Relaxed surfaces of Mn2IrRh (Cmmm)

Miller indices refer to the conventional cell with roughly a = 5.5 Å, b = 7.2 Å, c = 2.7 Å. A slab's termination, or an adsorbate's site, needn't be the most stable one. Unless it was free, the lattice is the bulk crystal's, which may come from another functional.

A (110) slab (6 Ir, 12 Mn and 6 Rh atoms), relaxed in r2SCAN with the first 8 atoms held:
24
Lattice="5.2943 0 0 -2.4471 4.6948 0 0 0 25.2572" pbc="T T F"
Ir 1.117 0.928 11.537
Mn 3.764 0.928 11.537
Mn -0.106 3.275 11.537
Ir 2.541 3.275 11.537
Rh 2.543 0.063 13.72
Mn 5.19 0.063 13.72
Mn 1.319 2.411 13.72
Rh 3.966 2.411 13.72
Mn 4.724 0.346 7.082
Mn 0.854 2.693 7.082
Ir 2.074 0.348 7.26
Ir 3.498 2.695 7.26
Rh -0.302 1.788 9.349
Rh 1.122 4.136 9.349
Mn 2.335 1.794 9.366
Mn -1.535 4.142 9.366
Ir 0.112 1.537 15.887
Mn 2.761 1.536 15.907
Mn -1.11 3.884 15.907
Ir 1.536 3.885 15.887
Rh 1.509 0.69 18.04
Rh 2.933 3.038 18.04
Mn 4.156 0.691 18.101
Mn 0.285 3.038 18.101

A (021) slab (6 Ir, 12 Mn and 6 Rh atoms), relaxed in r2SCAN:
24
Lattice="5.2943 0 0 2.4435 4.6967 0 0 0 25.2529" pbc="T T F"
Mn 3.334 0.421 7.127
Mn 1.912 2.763 7.127
Rh 0.678 0.411 7.204
Ir 4.56 2.768 7.275
Rh 2.127 1.291 9.355
Mn 4.769 1.273 9.359
Mn 3.331 3.643 9.359
Ir 5.985 3.632 9.367
Rh 3.55 2.155 11.543
Mn 6.198 2.154 11.534
Mn 4.772 4.504 11.534
Ir 7.415 4.5 11.541
Ir 1.127 0.684 13.712
Mn 3.77 0.68 13.719
Mn 2.344 3.03 13.719
Rh 4.992 3.03 13.71
Mn 5.211 1.541 15.894
Ir 2.557 1.552 15.886
Mn 3.773 3.911 15.894
Rh 6.415 3.894 15.898
Rh 0.126 0.076 18.049
Ir 3.982 2.417 17.978
Mn 2.764 0.067 18.126
Mn 1.335 2.421 18.126

A (201) slab (6 Ir, 12 Mn and 6 Rh atoms), relaxed in r2SCAN:
24
Lattice="5.2943 0 0 -0.4037 5.2788 0 0 0 24.0493" pbc="T T F"
Mn 1.936 0.668 7.119
Mn 4.372 3.297 7.119
Rh 1.723 3.308 7.182
Ir 4.585 0.657 7.257
Mn 0.518 1.997 9.112
Rh 3.151 1.985 9.102
Ir 0.304 4.623 9.108
Mn 2.939 4.61 9.112
Mn 1.929 0.662 11.047
Mn 4.378 3.305 11.047
Rh 4.578 0.663 11.058
Ir 1.728 3.304 11.068
Mn 0.505 1.98 13.002
Ir 3.155 1.982 12.981
Rh 0.305 4.622 12.992
Mn 2.955 4.624 13.002
Mn 1.944 0.675 14.938
Ir 4.579 0.663 14.942
Rh 1.732 3.3 14.948
Mn 4.365 3.289 14.938
Ir 0.299 4.628 16.792
Mn 0.511 1.988 16.931
Rh 3.16 1.977 16.867
Mn 2.947 4.618 16.931

A (131) slab (14 Ir, 28 Mn and 14 Rh atoms), relaxed in r2SCAN:
56
Lattice="5.2943 0 0 2.4399 11.9475 0 0 0 26.3518" pbc="T T F"
Mn 0.911 0.235 7.184
Ir 3.564 0.171 7.364
Mn 0.879 3.997 8.041
Mn 4.772 9.946 8.009
Rh 3.525 3.965 8.142
Rh 2.13 9.961 8.072
Mn 6.204 7.753 8.835
Mn 2.312 1.822 8.896
Ir 4.957 1.828 8.868
Ir 3.554 7.827 8.966
Mn 2.321 5.621 9.733
Rh 4.954 5.637 9.67
Rh 3.559 11.588 9.746
Mn 6.2 11.555 9.78
Ir 1.11 3.423 10.603
Mn 3.755 3.432 10.602
Mn 2.319 9.384 10.608
Ir 4.966 9.38 10.624
Mn 5.185 1.24 11.447
Rh 2.53 1.227 11.484
Mn 3.749 7.197 11.468
Rh 6.399 7.193 11.456
Ir 2.532 5.017 12.33
Mn 5.182 5.031 12.296
Mn 3.748 10.992 12.309
Ir 6.399 10.991 12.322
Mn 1.317 2.846 13.171
Rh 3.973 2.841 13.158
Rh 2.526 8.804 13.192
Mn 5.181 8.8 13.179
Mn 2.75 0.653 14.041
Ir 5.393 0.655 14.029
Ir 3.966 6.628 14.021
Mn 6.61 6.614 14.055
Mn 2.749 4.449 14.883
Rh 5.394 4.452 14.894
Rh 3.968 10.418 14.867
Mn 6.608 10.405 14.904
Ir 1.532 2.266 15.727
Mn 4.179 2.261 15.743
Mn 2.743 8.213 15.749
Ir 5.388 8.222 15.747
Mn 0.298 0.09 16.571
Rh 2.939 0.058 16.604
Mn 4.177 6.024 16.618
Rh 1.544 6.008 16.681
Ir 2.944 3.818 17.385
Mn 5.589 3.892 17.516
Mn 4.186 9.824 17.455
Ir 6.836 9.817 17.483
Rh 2.973 7.68 18.209
Mn 1.726 1.699 18.342
Rh 4.368 1.684 18.279
Mn 5.619 7.648 18.309
Ir 2.934 11.474 18.986
Mn 5.587 11.41 19.167
